Relaxed point defects in InGaSb2 (I-42d)

Each is one defect in a periodic cell, named by the atoms that it adds and removes. Nearby atoms may have rearranged, and its site needn't be the most stable one. Unless it was free, the lattice is the bulk crystal's, which may come from another functional.

One Sb vacancy (Ga12In12Sb23, charge +3), relaxed in r2SCAN:
47
Lattice="3.1765 -9.5295 -6.3103 3.1765 9.5295 -6.3103 9.5295 -3.1765 6.3103" pbc="T T T"
In 6.387 -3.206 -9.514
Ga 9.825 -0.344 -9.099
In 6.034 3.451 -9.146
Sb 4.706 -4.875 -7.932
Sb 4.737 1.366 -7.869
Sb 7.884 -1.502 -7.828
Ga 6.66 -6.006 -6.649
In 9.56 -3.213 -6.286
In 3.193 -3.115 -6.325
Ga 6.372 0.02 -6.265
Ga 12.705 -0.026 -6.263
In 9.524 3.172 -6.258
Ga 6.326 6.332 -6.284
Sb 7.806 -4.77 -4.66
Sb 14.105 -4.813 -4.687
Sb 4.9 -1.565 -4.733
Sb 11.247 -1.587 -4.718
Sb 7.824 1.577 -4.713
Sb 4.917 4.725 -4.739
In 9.584 -6.396 -3.179
Ga 12.66 -3.187 -3.179
Ga 6.333 -3.132 -3.18
In 3.153 0.032 -3.209
Ga 6.404 3.186 -3.18
In 9.536 -0.009 -3.134
Sb 11.087 -10.899 -1.626
Sb 11.095 -4.628 -1.592
Sb 1.643 -1.746 -1.614
Sb 7.925 -1.732 -1.585
Sb 4.806 1.7 -1.639
Sb 11.137 1.724 -1.59
Sb 7.954 4.63 -1.583
Sb 7.989 -8.034 -1.518
Sb 4.82 -4.586 -1.54
In 12.367 6.075 -0.322
Ga 9.497 -3.195 -0.04
In 6.396 0.025 -0.012
In 12.696 -0.004 -0.007
Ga 9.533 3.155 -0.047
Sb 10.967 -7.892 1.523
Sb 4.616 -1.556 1.524
Sb 10.957 -1.612 1.522
Sb 8.083 -4.746 1.578
Sb 8.113 1.584 1.552
Ga 9.513 -6.339 3.144
In 6.335 -3.168 3.126
Ga 9.56 -0.027 3.08

One Sb vacancy (Ga12In12Sb23, charge -3), loosely relaxed in r2SCAN:
47
Lattice="3.1765 -9.5295 -6.3103 3.1765 9.5295 -6.3103 9.5295 -3.1765 6.3103" pbc="T T T"
In 6.281 -3.17 -9.445
Sb 7.957 -1.394 -7.965
Sb 4.819 1.457 -7.951
Sb 4.818 -4.994 -7.817
In 9.463 -3.2 -6.319
Ga 6.311 -0.062 -6.338
In 3.226 3.182 -6.339
Ga 5.95 -6.937 -5.992
In 3.517 -8.995 -5.922
Sb 7.656 -4.881 -4.859
Sb 14.23 -4.67 -4.816
Sb 11.274 -1.621 -4.767
Sb 7.815 1.57 -4.789
Sb 4.88 -1.622 -4.712
Sb 4.915 4.806 -4.744
In 3.697 -7.034 -3.483
Ga 5.995 -9.007 -3.286
In 9.469 -6.302 -3.195
Ga 6.36 -3.266 -3.18
Ga 12.735 -3.228 -3.15
In 9.538 -0.018 -3.189
Ga 6.346 3.137 -3.204
In 3.188 -0.005 -3.112
Sb 4.686 -4.745 -1.707
Sb 11.166 -10.976 -1.57
Sb 7.946 -8.081 -1.582
Sb 11.113 -4.651 -1.566
Sb 7.931 -1.76 -1.593
Sb 11.125 1.737 -1.598
Sb 4.725 1.799 -1.56
Sb 7.928 4.649 -1.63
Sb 1.513 -1.587 -1.438
Ga 3.194 -3.145 -0.064
In 6.311 0.014 -0.053
Ga 9.597 -9.495 0.007
In 12.698 -6.436 0.007
In 6.38 -6.305 -0.046
Ga 9.543 -3.17 0.014
Ga 9.549 3.237 -0.006
Sb 8.059 1.626 1.537
Sb 8.087 -4.751 1.603
Sb 10.995 -1.558 1.579
Sb 4.447 -1.396 1.579
Sb 11.163 -8.112 1.71
In 6.305 -3.053 3.142
Ga 9.64 -6.344 3.203
Ga 9.519 0.073 3.155

One Sb vacancy (Ga12In12Sb23, charge -1), loosely relaxed in r2SCAN:
47
Lattice="3.1765 -9.5295 -6.3103 3.1765 9.5295 -6.3103 9.5295 -3.1765 6.3103" pbc="T T T"
In 6.267 -3.226 -9.477
Ga 9.668 -0.213 -9.369
Sb 7.875 -1.467 -7.908
Sb 4.762 1.446 -7.931
Sb 4.842 -5.007 -7.791
In 9.528 -3.184 -6.304
Ga 6.312 0.017 -6.308
In 3.196 3.192 -6.322
Ga 6.003 -6.817 -5.913
In 3.375 -8.995 -5.758
Sb 7.694 -4.811 -4.862
Sb 14.198 -4.704 -4.779
Sb 11.294 -1.577 -4.774
Sb 4.876 -1.594 -4.728
Sb 7.806 1.587 -4.747
Sb 4.917 4.777 -4.737
In 3.221 -6.776 -3.611
In 9.503 -6.274 -3.264
Ga 6.354 -3.229 -3.208
Ga 12.706 -3.223 -3.168
In 9.554 -0.009 -3.189
Ga 6.347 3.16 -3.159
In 3.219 0.043 -3.11
Sb 4.642 -4.783 -1.828
Sb 7.933 -8.028 -1.653
Sb 11.093 -4.629 -1.597
Sb 7.938 -1.751 -1.615
Sb 11.132 1.749 -1.592
Sb 7.949 4.646 -1.599
Sb 11.202 -10.95 -1.522
Sb 4.715 1.829 -1.509
Sb 1.541 -1.482 -1.377
In 12.731 -6.373 -0.072
In 6.28 -6.32 -0.078
Ga 3.133 -3.225 -0.127
In 6.379 0.057 -0.088
Ga 9.558 -9.469 -0.038
Ga 9.541 -3.157 -0.009
Ga 9.551 3.207 -0.01
Sb 8.084 -4.774 1.536
Sb 4.652 -1.627 1.457
Sb 11.011 -7.904 1.592
Sb 10.991 -1.572 1.583
Sb 8.095 1.609 1.572
In 6.417 -3.152 3.19
Ga 9.567 0.056 3.177
Ga 9.583 -6.228 3.264

One Sb vacancy (Ga12In12Sb23, charge -2, atomic moments summing to 0.5 μB), loosely relaxed in r2SCAN:
47
Lattice="3.1765 -9.5295 -6.3103 3.1765 9.5295 -6.3103 9.5295 -3.1765 6.3103" pbc="T T T"
In 6.249 -3.203 -9.485
Ga 9.551 -0.089 -9.394
Sb 4.799 1.498 -7.963
Sb 7.873 -1.472 -7.891
Sb 4.81 -4.997 -7.809
In 9.504 -3.206 -6.279
Ga 6.288 0.022 -6.324
In 3.203 3.18 -6.326
Ga 5.916 -6.875 -5.957
In 3.562 -8.984 -5.849
Sb 7.646 -4.855 -4.868
Sb 14.233 -4.65 -4.82
Sb 11.281 -1.589 -4.76
Sb 7.808 1.586 -4.76
Sb 4.878 -1.597 -4.731
Sb 4.911 4.789 -4.734
In 3.473 -6.809 -3.604
In 9.485 -6.28 -3.25
Ga 6.356 -3.236 -3.197
Ga 12.738 -3.215 -3.157
In 9.548 -0.002 -3.181
Ga 6.343 3.151 -3.165
In 3.201 0.015 -3.114
Sb 4.661 -4.736 -1.758
Sb 7.933 -8.039 -1.626
Sb 11.102 -4.635 -1.596
Sb 7.94 -1.752 -1.611
Sb 11.128 1.749 -1.586
Sb 7.938 4.65 -1.6
Sb 11.19 -10.97 -1.511
Sb 4.704 1.818 -1.526
Sb 1.521 -1.558 -1.441
In 6.308 -6.299 -0.06
Ga 3.146 -3.201 -0.112
In 6.358 0.048 -0.086
Ga 9.568 -9.485 -0.011
In 12.704 -6.396 -0.035
Ga 9.545 -3.161 -0.003
Ga 9.561 3.228 0.006
Sb 4.595 -1.563 1.493
Sb 11.049 -7.977 1.638
Sb 8.08 -4.757 1.561
Sb 10.98 -1.564 1.589
Sb 8.079 1.618 1.558
Ga 9.588 -6.289 3.209
In 6.383 -3.115 3.192
Ga 9.521 0.05 3.175

One Sb vacancy (Ga12In12Sb23, charge -4, atomic moments summing to 0.6 μB), relaxed in r2SCAN:
47
Lattice="3.1765 -9.5295 -6.3103 3.1765 9.5295 -6.3103 9.5295 -3.1765 6.3103" pbc="T T T"
In 6.27 -3.168 -9.431
Sb 7.979 -1.397 -7.99
Sb 4.876 1.504 -8.005
Sb 4.809 -4.987 -7.799
Ga 6.331 -0.049 -6.376
In 9.461 -3.188 -6.314
In 3.241 3.15 -6.35
Ga 5.869 -6.894 -5.864
In 3.665 -9.082 -5.848
Sb 7.681 -4.865 -4.835
Sb 14.23 -4.676 -4.82
Sb 11.287 -1.599 -4.78
Sb 7.803 1.581 -4.78
Sb 4.896 -1.597 -4.722
Sb 4.903 4.791 -4.732
In 3.721 -6.827 -3.613
Ga 5.884 -9.039 -3.531
In 9.453 -6.321 -3.157
Ga 6.373 -3.243 -3.172
Ga 12.756 -3.194 -3.16
In 9.546 -0.005 -3.197
Ga 6.315 3.122 -3.161
In 3.195 -0.014 -3.084
Sb 7.863 -8.153 -1.671
Sb 4.711 -4.72 -1.682
Sb 11.119 -4.626 -1.577
Sb 7.946 -1.738 -1.59
Sb 11.126 1.733 -1.583
Sb 7.929 4.632 -1.608
Sb 11.212 -11.028 -1.495
Sb 1.519 -1.642 -1.457
Sb 4.684 1.802 -1.486
Ga 9.575 -9.463 -0.051
In 6.392 -6.339 -0.072
Ga 3.214 -3.172 -0.054
In 12.691 -6.408 0.006
Ga 9.549 -3.163 0.019
In 6.3 -0.008 -0.027
Ga 9.538 3.211 0.022
Sb 8.075 -4.757 1.588
Sb 10.999 -1.562 1.602
Sb 4.49 -1.477 1.601
Sb 8.048 1.603 1.571
Sb 11.082 -8.05 1.669
Ga 9.61 -6.34 3.176
In 6.337 -3.069 3.171
Ga 9.505 0.047 3.197

One Ga vacancy (Ga11In12Sb24, charge -3), relaxed in r2SCAN:
47
Lattice="3.1765 -9.5295 -6.3103 3.1765 9.5295 -6.3103 9.5295 -3.1765 6.3103" pbc="T T T"
In 6.363 -0.005 -12.581
In 6.47 -3.096 -9.384
Ga 9.483 -0.119 -9.421
In 6.242 3.094 -9.368
Sb 4.772 -4.866 -7.878
Sb 7.793 -1.249 -7.712
Sb 4.896 1.257 -7.701
In 9.457 -3.113 -6.426
In 3.243 3.13 -6.417
Ga 6.342 -6.37 -6.313
Ga 12.668 0.007 -6.311
Ga 6.358 6.309 -6.32
In 3.249 -3.109 -6.196
In 9.451 3.094 -6.2
Sb 5.115 -1.438 -4.901
Sb 7.578 1.411 -4.924
Sb 11.201 -1.593 -4.751
Sb 4.908 -7.939 -4.676
Sb 7.792 -4.746 -4.743
Sb 14.148 -4.748 -4.661
Sb 4.891 4.749 -4.719
In 9.443 0.097 -3.267
Ga 6.24 -3.154 -3.218
In 3.266 -0.095 -3.243
Ga 6.453 3.118 -3.239
In 9.517 -6.334 -3.141
Ga 12.745 -3.035 -3.111
Ga 12.705 3.165 -3.15
Sb 11.126 -10.968 -1.566
Sb 7.902 -8.081 -1.585
Sb 4.773 -4.679 -1.573
Sb 11.163 -4.618 -1.58
Sb 1.602 -1.72 -1.577
Sb 7.946 -1.747 -1.646
Sb 4.765 1.739 -1.618
Sb 11.091 1.718 -1.581
Sb 7.93 4.62 -1.572
In 6.373 -0.004 -0.054
Ga 9.543 -3.163 -0.036
Ga 9.556 3.211 0.009
Sb 4.642 -1.591 1.55
Sb 10.982 -7.95 1.581
Sb 8.094 -4.772 1.555
Sb 11.017 -1.59 1.568
Sb 8.085 1.595 1.577
In 6.363 -3.187 3.149
Ga 9.566 0.002 3.148

One Ga vacancy (Ga11In12Sb24, charge -2, atomic moments summing to 0.6 μB), relaxed in r2SCAN:
47
Lattice="3.1765 -9.5295 -6.3103 3.1765 9.5295 -6.3103 9.5295 -3.1765 6.3103" pbc="T T T"
In 6.366 -0.001 -12.591
In 6.435 -3.108 -9.398
Ga 9.49 -0.095 -9.43
In 6.278 3.108 -9.386
Sb 4.765 -4.865 -7.875
Sb 7.794 -1.258 -7.753
Sb 4.898 1.271 -7.745
In 9.461 -3.113 -6.375
In 3.242 3.127 -6.359
Ga 6.349 -6.367 -6.325
Ga 12.674 0.006 -6.309
Ga 6.356 6.313 -6.319
In 3.244 -3.117 -6.18
In 9.459 3.101 -6.198
Sb 5.116 -1.423 -4.932
Sb 7.58 1.421 -4.936
Sb 4.916 -7.934 -4.699
Sb 14.147 -4.757 -4.692
Sb 7.78 -4.745 -4.742
Sb 11.212 -1.578 -4.734
Sb 4.909 4.751 -4.71
In 9.434 0.102 -3.255
Ga 6.237 -3.137 -3.217
In 3.271 -0.105 -3.244
Ga 6.454 3.114 -3.219
In 9.517 -6.336 -3.141
Ga 12.741 -3.088 -3.111
Ga 12.705 3.168 -3.136
Sb 11.129 -10.965 -1.571
Sb 7.903 -8.074 -1.582
Sb 4.781 -4.667 -1.574
Sb 11.152 -4.629 -1.572
Sb 1.606 -1.718 -1.578
Sb 7.943 -1.746 -1.647
Sb 4.766 1.732 -1.625
Sb 11.099 1.706 -1.582
Sb 7.931 4.629 -1.574
In 6.364 -0.007 -0.051
Ga 9.539 -3.163 -0.029
Ga 9.542 3.192 0.019
Sb 10.972 -7.951 1.587
Sb 8.096 -4.772 1.556
Sb 4.638 -1.597 1.554
Sb 11.012 -1.6 1.576
Sb 8.076 1.587 1.577
In 6.367 -3.183 3.151
Ga 9.564 0.008 3.154

One In vacancy (Ga12In11Sb24, charge -3), relaxed in r2SCAN:
47
Lattice="3.1765 -9.5295 -6.3103 3.1765 9.5295 -6.3103 9.5295 -3.1765 6.3103" pbc="T T T"
In 6.252 -3.107 -9.565
Sb 4.773 -4.914 -7.92
Sb 7.938 -1.455 -7.936
Sb 4.765 1.448 -7.934
Ga 6.271 -6.417 -6.257
In 3.177 -3.211 -6.305
In 9.54 -3.17 -6.332
Ga 6.342 -0.014 -6.346
In 3.186 3.161 -6.301
Sb 4.701 -8.181 -5.015
Sb 14.359 -4.547 -4.973
Sb 7.792 -4.774 -4.753
Sb 4.88 -1.571 -4.709
Sb 11.291 -1.587 -4.743
Sb 7.799 1.582 -4.738
Sb 4.912 4.79 -4.731
Ga 6.272 -9.441 -3.27
In 3.274 -6.452 -3.296
Ga 12.781 -3.28 -3.249
Ga 6.348 -3.193 -3.16
Ga 6.349 3.181 -3.151
In 9.523 -6.359 -3.146
In 9.557 -0.003 -3.15
In 3.077 -0.098 -3.036
Sb 7.913 -8.105 -1.593
Sb 4.747 -4.666 -1.602
Sb 11.133 -4.614 -1.577
Sb 7.936 -1.73 -1.558
Sb 4.737 1.73 -1.574
Sb 11.133 1.755 -1.566
Sb 7.983 4.623 -1.582
Sb 11.341 -11.149 -1.327
Sb 1.374 -1.553 -1.302
Ga 9.594 -9.577 -0.102
Ga 3.13 -3.134 -0.092
In 6.389 -6.334 0.007
Ga 9.538 -3.185 0.032
In 6.326 0.007 0.035
Ga 9.604 3.245 0.077
Sb 10.96 -7.968 1.591
Sb 8.096 -4.764 1.649
Sb 4.608 -1.622 1.606
Sb 10.971 -1.582 1.632
Sb 8.1 1.599 1.581
Ga 9.664 -6.297 3.24
Ga 9.416 -0.056 3.234
In 6.446 -3.057 3.258

One interstitial Sb atom (Ga12In12Sb25, charge +1), relaxed in r2SCAN:
49
Lattice="3.1765 -9.5295 -6.3103 3.1765 9.5295 -6.3103 9.5295 -3.1765 6.3103" pbc="T T T"
In 7.399 -3.159 -9.483
Sb 4.757 1.523 -7.836
Sb 8.177 -1.237 -7.748
Sb 4.253 -5.084 -7.634
Ga 6.292 -6.313 -6.395
In 9.632 -3.177 -6.286
Ga 12.697 -0.054 -6.327
Ga 6.303 0.024 -6.315
In 3.219 9.366 -6.257
In 3.142 3.277 -6.225
Sb 5.334 4.631 -5.01
Sb 4.913 -7.965 -4.779
Sb 7.817 -4.756 -4.843
Sb 4.89 -1.583 -4.752
Sb 7.887 1.498 -4.759
Sb 13.9 -4.705 -4.726
Sb 11.289 -1.585 -4.673
Ga 6.426 -3.174 -3.272
In 9.446 6.243 -3.253
Ga 6.473 -9.462 -3.241
In 3.19 -6.378 -3.194
In 9.518 -6.314 -3.203
In 3.112 -0.022 -3.197
Ga 6.412 3.031 -3.243
Ga 12.64 3.125 -3.152
In 9.562 -0.028 -3.109
Ga 12.674 -3.099 -3.02
Sb 4.905 -4.671 -1.737
Sb 4.668 1.775 -1.69
Sb 7.82 4.595 -1.688
Sb 8.02 -8.074 -1.608
Sb 11.01 -4.55 -1.576
Sb 1.6 -1.809 -1.621
Sb 7.872 -1.694 -1.602
Sb 10.957 -11.253 -1.489
Sb 11.055 1.77 -1.524
Ga 3.405 -3.157 -0.23
In 6.273 0.078 -0.1
Ga 9.337 3.205 -0.062
In 6.381 -6.39 -0.045
Ga 9.434 -3.119 -0.007
In 12.494 -6.214 0.12
Sb 4.661 -1.58 1.496
Sb 10.905 -7.99 1.615
Sb 8.078 -4.799 1.551
Sb 10.908 -1.58 1.592
Sb 7.991 1.545 1.578
Sb 11.337 2.211 2.461
Ga 9.238 -0.239 3.214

One interstitial Sb atom (Ga12In12Sb25, charge +3), relaxed in r2SCAN:
49
Lattice="3.1765 -9.5295 -6.3103 3.1765 9.5295 -6.3103 9.5295 -3.1765 6.3103" pbc="T T T"
In 6.273 -3.171 -9.558
In 6.246 3.258 -9.416
Ga 9.289 -0.14 -9.342
Sb 4.588 -4.801 -7.992
Sb 4.725 1.439 -7.903
Sb 7.761 -1.581 -7.774
Ga 6.149 -6.231 -6.467
In 9.544 -3.23 -6.319
Ga 6.249 -0.001 -6.289
Ga 12.68 -0.019 -6.344
In 9.413 3.232 -6.269
Ga 6.231 6.364 -6.326
In 3.148 -3.171 -6.207
Sb 14.067 -4.761 -4.774
Sb 11.213 -1.575 -4.77
Sb 4.768 -7.909 -4.729
Sb 7.886 -7.908 -4.691
Sb 7.72 -4.779 -4.736
Sb 4.857 -1.566 -4.664
Sb 7.724 1.56 -4.735
Sb 4.844 4.752 -4.738
Ga 12.704 -3.124 -3.229
In 9.516 0.026 -3.21
Ga 6.327 3.196 -3.192
Ga 12.586 3.166 -3.158
Ga 6.255 -3.202 -3.126
In 3.075 -0.015 -3.116
In 9.658 -6.185 -2.921
Sb 8.051 -1.87 -1.706
Sb 11.08 -10.969 -1.58
Sb 1.491 -1.763 -1.6
Sb 4.731 1.72 -1.583
Sb 11.045 1.705 -1.561
Sb 7.907 4.631 -1.637
Sb 7.817 -8.081 -1.538
Sb 4.68 -4.589 -1.54
Sb 11.244 -4.477 -1.449
In 6.465 -0.203 -0.194
Ga 9.452 3.19 -0.054
In 12.637 6.31 -0.056
In 12.673 -0.005 -0.032
Ga 9.527 -3.168 0.069
Sb 7.982 1.581 1.54
Sb 10.868 -7.928 1.577
Sb 8.025 -4.752 1.568
Sb 4.543 -1.585 1.573
Sb 10.952 -1.541 1.599
Ga 9.428 -0.022 3.125
In 6.338 -3.149 3.153

One interstitial Sb atom (Ga12In12Sb25, charge -1), loosely relaxed in r2SCAN:
49
Lattice="3.1765 -9.5295 -6.3103 3.1765 9.5295 -6.3103 9.5295 -3.1765 6.3103" pbc="T T T"
In 6.351 -3.126 -9.463
Sb 4.916 1.409 -8.01
Sb 7.995 -1.449 -7.877
Sb 4.823 -4.74 -7.732
In 3.431 3.234 -6.529
Ga 6.419 -6.288 -6.292
In 9.561 -3.185 -6.274
Ga 6.445 0.043 -6.334
Ga 12.487 0.08 -6.192
Ga 6.331 6.297 -6.229
Sb 4.934 -7.897 -4.782
Sb 14.186 -4.73 -4.763
Sb 4.789 -1.423 -4.834
Sb 7.866 1.682 -4.779
Sb 7.775 -4.711 -4.681
Sb 11.169 -1.549 -4.608
Sb 4.903 4.726 -4.645
In 9.553 -6.475 -3.343
In 3.186 -6.29 -3.271
Ga 6.104 -3.126 -3.332
Ga 12.738 -3.162 -3.199
Ga 6.339 -9.471 -3.148
In 9.49 0.109 -3.061
Ga 6.453 3.2 -3.123
In 3.424 0.104 -2.921
Sb 11.107 -4.708 -1.799
Sb 7.689 -1.721 -1.826
Sb 11.262 1.902 -1.694
Sb 7.9 -7.999 -1.585
Sb 4.698 -4.593 -1.608
Sb 8.036 4.676 -1.559
Sb 1.69 -1.718 -1.497
Sb 10.965 -10.825 -1.355
Sb 4.972 1.826 -1.4
Ga 9.465 -3.159 -0.498
In 6.415 -6.188 -0.016
In 12.595 -6.239 -0.002
Ga 9.612 3.16 -0.033
In 6.414 -0.087 0.077
Sb 10.439 -0.867 0.3
Sb 8.171 -4.506 1.464
Sb 10.903 -7.861 1.565
Sb 4.586 -1.577 1.629
Sb 8.251 1.462 1.56
Sb 10.438 -2.2 2.706
Ga 9.585 -6.112 3.058
In 6.415 -3.05 3.191
Ga 9.545 0.11 3.512
In 9.536 -3.123 6.267

One interstitial Sb atom (Ga12In12Sb25, charge -3), relaxed in r2SCAN:
49
Lattice="3.1765 -9.5295 -6.3103 3.1765 9.5295 -6.3103 9.5295 -3.1765 6.3103" pbc="T T T"
In 6.366 -3.202 -9.395
Sb 8.009 -1.438 -7.883
Sb 4.759 1.494 -7.912
Sb 4.968 -4.939 -7.644
Ga 6.411 0.059 -6.39
In 3.268 -9.453 -6.326
Ga 6.253 6.356 -6.289
In 9.408 -3.172 -6.08
Sb 9.011 -6.782 -5.827
Ga 6.555 -5.893 -5.67
Sb 4.992 -1.741 -5.043
Sb 7.865 1.663 -4.83
Sb 5.001 -7.858 -4.687
Sb 14.247 -4.743 -4.728
Sb 11.313 -1.538 -4.73
Sb 4.872 4.75 -4.726
Sb 7.942 -4.368 -3.937
In 3.178 -0.353 -3.596
In 10.025 -6.84 -3.25
Ga 6.411 -9.526 -3.16
In 3.205 -6.312 -3.168
Ga 12.735 -3.174 -3.191
In 9.538 0.073 -3.183
Ga 6.228 3.005 -3.189
Ga 6.213 -2.788 -2.996
In 9.441 6.224 -3.028
Sb 4.144 1.744 -2.122
Sb 10.966 -4.583 -1.757
Sb 1.607 -1.712 -1.651
Sb 11.19 -10.978 -1.638
Sb 8.038 -8.074 -1.61
Sb 4.729 -4.511 -1.567
Sb 11.168 1.796 -1.632
Sb 7.788 -1.349 -1.446
Sb 7.745 4.476 -1.387
In 5.696 0.131 -0.302
In 12.615 -6.323 -0.247
In 6.433 -6.275 -0.11
Ga 9.363 -3.069 -0.144
Ga 9.593 -9.538 -0.032
In 12.662 -0.001 -0.002
Ga 9.59 3.101 0.094
Sb 11.037 -7.903 1.515
Sb 11.004 -1.762 1.469
Sb 8.603 1.056 1.478
Sb 8.08 -4.693 1.552
Sb 4.599 -1.643 1.583
Ga 9.566 -6.33 3.065
Ga 9.982 -0.127 3.301

One interstitial Sb atom (Ga12In12Sb25, charge +2, atomic moments summing to 0.5 μB), relaxed in r2SCAN:
49
Lattice="3.1765 -9.5295 -6.3103 3.1765 9.5295 -6.3103 9.5295 -3.1765 6.3103" pbc="T T T"
In 6.286 -3.176 -9.538
Ga 9.222 -0.104 -9.382
In 6.2 3.235 -9.436
Sb 4.622 -4.829 -7.988
Sb 4.71 1.433 -7.875
Sb 7.774 -1.587 -7.759
Ga 6.113 -6.276 -6.41
In 15.732 -3.165 -6.366
In 9.535 -3.255 -6.306
Ga 6.251 -0.016 -6.277
In 9.398 3.24 -6.289
Ga 6.218 6.399 -6.331
In 3.163 -3.184 -6.233
Sb 14.086 -4.753 -4.757
Sb 11.222 -1.586 -4.779
Sb 4.684 -7.918 -4.733
Sb 7.895 -7.863 -4.67
Sb 7.724 -4.795 -4.707
Sb 4.866 -1.596 -4.657
Sb 7.731 1.558 -4.731
Sb 4.862 4.76 -4.729
Ga 12.693 -3.136 -3.207
In 9.521 0.008 -3.207
Ga 6.333 3.187 -3.173
Ga 12.606 3.182 -3.198
Ga 6.257 -3.22 -3.107
In 3.102 -0.044 -3.092
In 9.732 -6.255 -2.987
Sb 8.019 -1.843 -1.672
Sb 11.048 -10.938 -1.641
Sb 7.778 -8.076 -1.568
Sb 4.635 -4.592 -1.552
Sb 1.443 -1.728 -1.582
Sb 4.733 1.719 -1.563
Sb 11.089 1.707 -1.603
Sb 7.929 4.615 -1.614
Sb 11.215 -4.51 -1.455
Ga 9.479 -9.528 -0.066
In 6.505 -0.119 -0.12
Ga 9.54 3.187 -0.063
In 12.672 0.003 -0.009
Ga 9.518 -3.171 0.059
Sb 10.868 -7.92 1.546
Sb 8.136 1.592 1.543
Sb 7.998 -4.737 1.565
Sb 10.989 -1.59 1.604
Sb 4.512 -1.539 1.56
In 6.282 -3.132 3.129
Ga 9.502 -0.043 3.108

One interstitial Sb atom (Ga12In12Sb25, charge -2, atomic moments summing to 0.5 μB), loosely relaxed in r2SCAN:
49
Lattice="3.1765 -9.5295 -6.3103 3.1765 9.5295 -6.3103 9.5295 -3.1765 6.3103" pbc="T T T"
In 6.406 -3.186 -9.425
Sb 4.805 1.499 -7.865
Sb 4.795 -4.84 -7.753
Sb 7.993 -1.435 -7.849
In 3.189 -9.47 -6.264
In 9.555 -3.181 -6.25
Ga 6.388 0.02 -6.317
In 3.171 3.164 -6.24
Ga 6.471 -6.304 -6.147
Sb 5.003 -1.633 -4.776
Sb 4.958 4.831 -4.795
Sb 4.964 -7.926 -4.677
Sb 14.21 -4.73 -4.658
Sb 11.296 -1.555 -4.698
Sb 7.871 1.59 -4.741
Sb 7.87 -4.698 -4.55
In 9.704 -6.47 -3.242
Ga 6.439 3.211 -3.214
Ga 12.709 3.171 -3.152
Ga 6.412 -9.55 -3.132
In 3.238 -6.295 -3.129
Ga 6.493 -3.051 -3.068
Ga 12.74 -3.145 -3.114
In 9.552 0.008 -3.094
In 3.389 -0.161 -3.036
In 9.568 6.306 -3.044
Sb 3.985 2.519 -2.433
Sb 7.988 -8.039 -1.577
Sb 11.062 -4.554 -1.584
Sb 4.794 -4.508 -1.563
Sb 1.532 -1.681 -1.586
Sb 11.157 -10.932 -1.546
Sb 11.16 1.749 -1.537
Sb 7.973 4.559 -1.474
Sb 7.938 -1.577 -1.408
In 5.378 -0.464 -0.786
Sb 5.893 2.15 -0.108
Ga 9.555 -9.487 0.02
In 6.382 -6.289 -0.022
In 12.663 -6.252 -0.038
Ga 3.14 -3.085 -0.01
Ga 9.512 -3.119 0.003
Ga 9.614 3.142 0.133
Sb 8.262 1.378 1.548
Sb 11.017 -7.898 1.598
Sb 8.108 -4.742 1.597
Sb 11.052 -1.704 1.641
Sb 4.64 -1.665 1.672
Ga 9.713 -0.024 3.237

One interstitial Sb atom (Ga12In12Sb25, charge -4, atomic moments summing to 0.5 μB), loosely relaxed in r2SCAN:
49
Lattice="3.1765 -9.5295 -6.3103 3.1765 9.5295 -6.3103 9.5295 -3.1765 6.3103" pbc="T T T"
In 6.415 -3.267 -9.44
Ga 9.545 -0.093 -9.422
In 6.205 3.075 -9.348
Sb 5.079 -5.268 -7.939
Sb 7.999 -1.569 -7.806
Sb 4.694 1.33 -7.798
In 3.391 -3.398 -6.624
Ga 6.405 -0.08 -6.302
In 3.168 3.158 -6.268
In 9.456 -3.385 -6.113
Sb 8.412 -6.065 -5.741
Ga 5.849 -5.723 -5.417
Sb 4.871 -1.715 -4.885
Sb 14.236 -4.828 -4.759
Sb 7.931 1.547 -4.818
Sb 4.991 4.758 -4.763
Sb 11.308 -1.62 -4.742
Sb 4.8 -8.031 -4.58
Ga 5.818 -3.892 -3.795
In 3.241 -0.067 -3.396
Sb 8.346 -3.731 -3.343
Ga 12.744 -3.253 -3.203
Ga 6.473 3.101 -3.234
In 9.649 -6.344 -3.123
In 9.557 -0.042 -3.094
Sb 4.552 1.892 -1.889
Sb 1.638 -1.692 -1.695
Sb 11.157 -10.977 -1.629
Sb 8.012 -8.118 -1.608
Sb 4.648 -4.664 -1.561
Sb 7.692 -1.449 -1.555
Sb 11.23 1.736 -1.643
Sb 8.04 4.657 -1.639
Sb 11.291 -4.682 -1.54
Ga 9.448 -3.066 -0.379
In 6.412 -6.344 -0.095
In 6.247 0.432 -0.077
Ga 9.597 3.122 -0.065
Ga 9.58 -9.55 0.017
Ga 3.156 -3.112 -0.032
In 0.038 -0.018 -0.049
Sb 8.175 -4.708 1.407
Sb 11.103 -7.933 1.498
Sb 10.946 -1.727 1.457
Sb 4.677 -1.491 1.488
Sb 8.257 1.546 1.656
Ga 9.595 -6.34 3.013
In 6.416 -3.178 3.018
Ga 9.687 -0.112 3.09
